Relaxed crystal structures

LaI (Fm-3m), relaxed in r2SCAN+rVV10:
{"group": "Fm-3m", "cell": {"a": 6.432}, "sites": [["La", "4a", 0, 0, 0], ["I", "4b", 0.5, 0.5, 0.5]]}

La2TeI (R-3m), relaxed in r2SCAN+rVV10:
{"group": "R-3m", "cell": {"a": 4.623, "c": 21.85}, "sites": [["La", "6c", 0, 0, 0.2547], ["Te", "3a", 0, 0, 0], ["I", "3b", 0, 0, 0.5]]}

La2SI (R-3m), relaxed in r2SCAN+rVV10:
{"group": "R-3m", "cell": {"a": 4.19, "c": 23.362}, "sites": [["La", "6c", 0, 0, 0.2684], ["S", "3a", 0, 0, 0], ["I", "3b", 0, 0, 0.5]]}

La3I (P-6m2), relaxed in r2SCAN+rVV10:
{"group": "P-6m2", "cell": {"a": 3.959, "c": 10.928}, "sites": [["La", "1c", "1/3", "2/3", 0], ["La", "2g", 0, 0, 0.2701], ["I", "1f", "2/3", "1/3", 0.5]]}

La2BI2 (P-3m1), relaxed in PBE:
{"group": "P-3m1", "cell": {"a": 4.25, "c": 11.815}, "sites": [["La", "2d", "1/3", "2/3", 0.1297], ["B", "1a", 0, 0, 0], ["I", "2d", "1/3", "2/3", 0.6843]]}

LaSiI (R-3m), relaxed in r2SCAN+rVV10:
{"group": "R-3m", "cell": {"a": 4.211, "c": 35.811}, "sites": [["La", "6c", 0, 0, 0.0575], ["I", "6c", 0, 0, 0.2148], ["Si", "6c", 0, 0, 0.3351]]}

La2SeI (R-3m), relaxed in r2SCAN+rVV10:
{"group": "R-3m", "cell": {"a": 4.3, "c": 23.282}, "sites": [["La", "6c", 0, 0, 0.2638], ["Se", "3a", 0, 0, 0], ["I", "3b", 0, 0, 0.5]]}
